Relaxed crystal structures

TlSnBr2F (Imm2), relaxed in r2SCAN+rVV10:
{"group": "Imm2", "cell": {"a": 4.369, "b": 9.63, "c": 6.519}, "sites": [["Tl", "2a", 0, 0, 0], ["Sn", "2b", 0, 0.5, 0.0174], ["Br", "4d", 0, 0.2986, 0.7248], ["F", "2a", 0, 0, 0.434]]}

SnClF (Pnma), relaxed in r2SCAN+rVV10:
{"group": "Pnma", "cell": {"a": 6.038, "b": 4.32, "c": 10.141}, "sites": [["Sn", "4c", 0.2118, 0.25, 0.0893], ["Cl", "4c", 0.3959, 0.25, 0.865], ["F", "4c", 0.8956, 0.25, 0.9776]]}

Tl2SnF6 (P-3m1), relaxed in r2SCAN+rVV10:
{"group": "P-3m1", "cell": {"a": 5.985, "c": 4.72}, "sites": [["Sn", "1a", 0, 0, 0], ["Tl", "2d", "1/3", "2/3", 0.6934], ["F", "6i", 0.1589, 0.8411, 0.2315]]}

Hg2SnF6 (P-1), relaxed in r2SCAN+rVV10:
{"group": "P-1", "cell": {"a": 5.854, "b": 4.986, "c": 5.177, "alpha": 95.21, "beta": 77.12, "gamma": 79.82}, "sites": [["Sn", "1a", 0, 0, 0], ["Hg", "2i", 0.3493, 0.4278, 0.3824], ["F", "2i", 1.062, 0.3403, 0.1924], ["F", "2i", 0.1787, 0.0708, 0.6557], ["F", "2i", 0.3012, 0.796, 0.0568]]}

KSnBr2F (Imm2), relaxed in r2SCAN+rVV10:
{"group": "Imm2", "cell": {"a": 4.368, "b": 8.989, "c": 7.072}, "sites": [["K", "2a", 0, 0, 0], ["Sn", "2b", 0, 0.5, 0.9644], ["Br", "4d", 0, 0.2783, 0.6968], ["F", "2a", 0, 0, 0.3769]]}

SnCl2F2 (Cmce), relaxed in r2SCAN+rVV10:
{"group": "Cmce", "cell": {"a": 13.882, "b": 5.682, "c": 5.682}, "sites": [["Sn", "4a", 0, 0, 0], ["Cl", "8d", 0.1646, 0, 0], ["F", "8f", 0, 0.1839, 0.3161]]}

Tl2SnBr2F4 (C2/m), relaxed in r2SCAN+rVV10:
{"group": "C2/m", "cell": {"a": 11.019, "b": 6.676, "c": 6.976, "beta": 128.46}, "sites": [["Sn", "2a", 0, 0, 0], ["Br", "4i", 0.2915, 0, 0.3558], ["F", "8j", 0.9629, 0.2105, 0.1602], ["Tl", "4i", 0.2533, 0, 0.8049]]}

SnCl3F (C2221), relaxed in r2SCAN+rVV10:
{"group": "C222_1", "cell": {"a": 6.523, "b": 10.813, "c": 7.88}, "sites": [["Sn", "4a", 0.0054, 0, 0], ["Cl", "4a", 0.6551, 0, 0], ["Cl", "8c", 0.1906, 0.1703, 0.0801], ["F", "4b", 0, 0.9337, 0.25]]}

SnGeCl2F2 (Pc), relaxed in r2SCAN+rVV10:
{"group": "Pc", "cell": {"a": 4.481, "b": 9.811, "c": 5.898, "beta": 89.94}, "sites": [["Sn", "2a", 0.1999, 0.8353, 0.978], ["Cl", "2a", 0.2479, 0.6073, 0.1506], ["F", "2a", 0.2826, 0.7314, 0.6418], ["Ge", "2a", 0.6679, 0.6702, 0.5502], ["Cl", "2a", 0.741, 0.8804, 0.3563], ["F", "2a", 0.767, 0.7639, 0.8413]]}
